Relaxed structures from a DFT study of interstitial Cl in amorphous InGaZnO4 of low density (5.53 g/cm³)

They can include metastable forms and reference structures, such as a clean host or a free molecule. Learned potentials proposed many of the starting structures, and made any amorphous part.

A periodic cell (ClGa24In24O96Zn24, charge -1), relaxed in r2SCAN:
169
Lattice="13.0894 0 0 0 13.0894 0 0 0 13.0894" pbc="T T T"
In 1.148 0.259 0.025
Ga 4.06 0.802 0.101
Ga 9.526 2.511 0.126
Zn 3.706 4.091 0.183
O 9.76 6.938 0.235
O 8.007 9.513 0.153
O 9.851 4.352 0.274
In 9.726 10.776 0.319
O 11.604 11.973 0.294
O 7.775 2.531 0.423
In 13.005 10.291 0.499
O 4.724 2.427 0.639
O 1.852 3.575 0.699
Zn 11.49 7.574 0.78
O 13.019 6.183 0.925
O 4.287 10.428 0.858
O 5.368 7.956 1.018
Zn 5.8 11.656 1.063
O 1.478 8.916 1.304
O 2.966 0.014 1.392
Ga 6.402 2.117 1.411
Zn 2.597 11.012 1.395
O 10.473 1.819 1.525
O 11.252 9.443 1.482
O 0.151 1.121 1.586
Zn 7.267 8.57 1.595
O 4.186 5.244 1.905
In 9.318 5.662 1.936
Ga 5.59 6.422 2.049
O 0.821 11.444 2.039
O 9.291 12.017 1.973
O 6.166 0.354 2.062
Ga 1.105 2.604 2.099
O 7.437 6.601 2.099
In 11.259 13.068 2.162
O 6.575 10.417 2.401
Zn 4.728 9.295 2.456
O 12.777 3.673 2.691
Ga 11.098 2.861 2.906
O 6.016 3.195 2.891
Zn 4.05 3.466 2.924
O 11.003 6.835 2.922
In 12.903 5.719 2.969
Ga 8.091 11.256 3.102
O 2.513 2.305 3.237
Zn 1.633 8.644 3.206
Zn 2.759 0.391 3.355
O 9.94 4.207 3.355
O 3.127 9.863 3.371
In 11.131 9.637 3.542
O 1.497 6.761 3.647
O 4.898 7.37 3.632
O 9.011 9.751 3.619
Zn 3.296 6.163 3.749
O 11.66 11.66 3.718
Ga 5.906 0.144 3.832
Ga 0.382 11.409 3.783
O 11.401 1.341 3.922
O 4.284 12.649 4.34
O 0.288 9.608 4.414
O 7.391 12.295 4.503
Ga 6.589 3.181 4.603
O 3.679 4.428 4.631
O 1.654 12.323 4.678
Ga 10.93 6.717 4.831
O 8.261 2.463 4.922
O 7.483 7.659 4.998
O 12.442 5.708 5.093
In 3.514 10.817 5.138
O 5.874 1.533 5.158
Ga 5.716 8.082 5.157
Ga 8.792 8.885 5.234
O 10.648 8.496 5.276
O 5.391 9.859 5.423
In 9.463 3.98 5.537
O 6.377 4.724 5.516
O 9.449 5.991 5.538
Ga 11.351 1.201 5.741
Zn 1.162 6.324 5.803
In 7.966 0.707 6.013
Zn 2.632 3.381 5.955
O 3.073 6.607 6.035
Ga 4.599 5.347 6.057
O 11.115 3.019 6.153
O 2.672 1.559 6.333
Ga 0.739 9.571 6.294
Zn 6.719 10.95 6.293
O 9.95 0.187 6.357
In 4.52 0.713 6.573
In 7.56 6.162 6.61
O 2.563 9.541 6.582
O 8.284 9.948 6.594
O 5.515 6.938 6.657
In 1.372 12.995 6.705
O 12.794 1.089 6.845
O 0.291 7.866 6.762
O 3.38 12.066 6.923
O 1.272 4.524 6.958
O 13.077 11.109 7.006
O 6.382 12.68 7.082
In 12.433 3.998 7.318
O 4.09 4.148 7.33
Zn 3.712 7.72 7.48
O 8.635 4.418 7.59
O 8.073 1.368 8.134
O 11.585 5.793 8.073
O 8.472 7.273 8.091
Ga 12.2 7.522 8.056
Zn 9.613 0.169 8.308
Zn 8.909 9.158 8.257
O 4.739 9.114 8.438
In 3.414 10.687 8.432
In 11.542 11.088 8.438
Zn 2.54 4.722 8.485
O 11.043 8.905 8.507
O 4.937 1.383 8.594
O 9.43 11.226 8.699
O 1.412 0.147 8.897
Ga 6.57 0.471 8.891
Zn 12.807 1.157 8.934
In 9.651 5.821 8.907
Zn 4.889 3.413 8.978
Zn 7.986 3.286 9.112
O 12.212 2.978 9.156
O 2.845 6.58 9.186
O 11.241 0.045 9.259
O 1.752 10.017 9.408
O 6.409 4.441 9.491
O 3.036 3.257 9.68
O 0.028 7.493 9.721
In 3.026 1.2 9.838
Zn 1.878 8.22 9.872
Ga 5.807 8.775 9.896
O 6.587 11.99 9.875
O 7.644 9.11 10.014
O 3.647 12.149 10.013
O 9.606 4.23 10.353
O 12.255 10.823 10.398
O 5.339 7.111 10.491
In 8.404 11.065 10.51
In 1.115 11.69 10.495
Zn 0.032 5.816 10.565
Ga 11.208 3.262 10.664
O 10.233 6.896 10.697
In 11.58 8.782 10.671
Cl 7.068 1.79 10.799
Ga 6.202 5.521 10.944
Ga 3.507 6.365 10.975
Ga 5.126 11.742 11.035
O 5.242 9.929 11.229
O 0.091 0.398 11.282
In 11.174 12.944 11.441
O 9.92 9.673 11.497
O 12.2 4.54 11.565
O 10.538 1.93 11.732
O 1.682 5.766 11.701
O 7.779 6.086 11.694
O 2.945 8.044 11.703
O 4.559 5.089 11.838
In 8.546 8.085 11.793
O 2.778 1.055 11.912
Ga 9.617 5.496 11.931
O 9.239 12.283 11.908
O 12.675 8.483 12.413
O 1.466 11.307 12.527
O 5.357 12.708 12.567
Zn 4.389 8.969 12.681
Zn 0.488 4.529 12.919
In 1.361 7.438 13.008

A periodic cell (ClGa24In24O96Zn24, charge -1), relaxed in HSE06:
169
Lattice="13.0894 0 0 0 13.0894 0 0 0 13.0894" pbc="T T T"
In 1.147 0.265 0.011
Ga 4.051 0.802 0.086
Ga 9.516 2.498 0.128
Zn 3.73 4.094 0.19
O 9.761 6.918 0.221
O 8.044 9.487 0.158
O 9.795 4.341 0.258
In 9.72 10.779 0.311
O 11.588 11.968 0.295
O 7.776 2.44 0.431
In 12.988 10.298 0.516
O 4.73 2.416 0.624
O 1.864 3.573 0.692
Zn 11.475 7.573 0.806
O 13.039 6.196 0.93
O 4.277 10.43 0.864
O 5.369 7.963 1.039
Zn 5.776 11.67 1.071
O 1.463 8.931 1.301
O 2.96 0.015 1.376
Ga 6.389 2.099 1.419
Zn 2.577 11.017 1.358
O 10.498 1.824 1.511
O 11.25 9.448 1.507
O 0.161 1.125 1.565
Zn 7.263 8.568 1.589
O 4.208 5.238 1.912
In 9.309 5.641 1.921
O 0.812 11.443 2.045
O 9.298 12.014 1.966
O 6.146 0.346 2.081
Ga 1.114 2.605 2.085
Ga 5.594 6.427 2.062
O 7.44 6.583 2.091
In 11.258 13.076 2.152
O 6.582 10.422 2.391
Zn 4.72 9.309 2.459
O 12.787 3.681 2.674
Ga 11.113 2.867 2.893
O 6.011 3.164 2.907
Zn 4.048 3.476 2.946
O 10.993 6.775 2.88
In 12.921 5.72 2.961
Ga 8.082 11.277 3.091
O 2.513 2.3 3.224
Zn 1.619 8.66 3.205
Zn 2.761 0.386 3.348
O 9.924 4.181 3.339
O 3.129 9.857 3.394
In 11.111 9.696 3.549
O 1.504 6.768 3.635
O 4.909 7.361 3.644
O 9.007 9.793 3.639
O 11.67 11.69 3.714
Ga 5.899 0.146 3.85
Zn 3.3 6.172 3.773
Ga 0.388 11.418 3.787
O 11.409 1.353 3.913
O 4.28 12.643 4.349
O 0.28 9.628 4.423
O 7.394 12.312 4.498
Ga 6.584 3.177 4.616
O 3.672 4.43 4.649
O 1.649 12.331 4.689
Ga 10.916 6.708 4.781
O 8.25 2.474 4.956
O 7.488 7.66 4.997
O 12.444 5.74 5.06
In 3.518 10.813 5.147
O 5.87 1.529 5.174
Ga 5.723 8.079 5.162
O 10.639 8.485 5.218
Ga 8.791 8.888 5.224
O 5.391 9.852 5.428
In 9.484 3.969 5.529
O 6.37 4.72 5.524
O 9.452 5.972 5.512
Ga 11.363 1.212 5.73
Zn 1.156 6.335 5.809
In 7.964 0.71 6.017
Zn 2.632 3.384 5.99
O 3.076 6.609 6.045
O 11.146 3.036 6.143
Ga 4.599 5.349 6.066
O 9.948 0.219 6.341
O 2.683 1.555 6.349
Ga 0.735 9.579 6.297
Zn 6.724 10.942 6.296
In 4.522 0.702 6.58
In 7.573 6.152 6.588
O 2.555 9.56 6.589
O 8.282 9.928 6.595
O 5.526 6.934 6.653
In 1.382 13 6.709
O 12.793 1.066 6.842
O 0.288 7.878 6.775
O 3.38 12.064 6.924
O 1.254 4.525 6.979
O 13.068 11.101 7.026
O 6.389 12.678 7.076
O 4.087 4.162 7.342
In 12.429 3.994 7.352
Zn 3.727 7.715 7.495
O 8.652 4.419 7.58
O 8.079 1.355 8.132
O 11.59 5.792 8.083
O 8.474 7.246 8.074
Ga 12.203 7.521 8.065
Zn 9.628 0.158 8.287
Zn 8.911 9.132 8.251
O 4.739 9.131 8.448
In 3.415 10.698 8.437
In 11.541 11.069 8.446
Zn 2.545 4.724 8.498
O 11.039 8.891 8.511
O 4.947 1.375 8.584
O 9.443 11.217 8.684
O 1.416 0.135 8.907
Ga 6.578 0.47 8.885
Zn 12.795 1.136 8.927
In 9.655 5.817 8.899
Zn 4.887 3.399 8.981
Zn 7.982 3.292 9.099
O 12.197 2.962 9.161
O 2.842 6.59 9.202
O 11.239 0.023 9.271
O 1.787 10.034 9.444
O 6.402 4.439 9.496
O 3.033 3.229 9.67
O 0.02 7.503 9.733
In 3.03 1.183 9.832
Zn 1.87 8.23 9.894
Ga 5.81 8.787 9.899
O 6.622 12.001 9.882
O 7.65 9.108 10.011
O 3.696 12.164 9.987
O 9.615 4.24 10.347
O 12.262 10.791 10.38
O 5.332 7.127 10.49
In 8.426 11.056 10.486
In 1.085 11.684 10.499
Zn 0.019 5.83 10.588
Ga 11.206 3.266 10.673
O 10.226 6.894 10.687
In 11.573 8.776 10.677
Cl 7.061 1.8 10.782
Ga 6.193 5.537 10.93
Ga 3.503 6.384 10.987
Ga 5.153 11.751 11.025
O 5.262 9.941 11.233
O 0.073 0.377 11.288
In 11.161 12.96 11.448
O 9.921 9.67 11.489
O 12.21 4.525 11.568
O 10.529 1.931 11.729
O 1.671 5.799 11.708
O 7.769 6.103 11.677
O 2.943 8.05 11.725
O 4.556 5.106 11.83
In 8.561 8.083 11.787
O 2.768 1.039 11.897
Ga 9.592 5.495 11.92
O 9.248 12.262 11.89
O 12.656 8.497 12.426
O 1.436 11.314 12.53
O 5.347 12.71 12.561
Zn 4.403 8.979 12.682
Zn 0.507 4.547 12.925
In 1.343 7.465 13.009
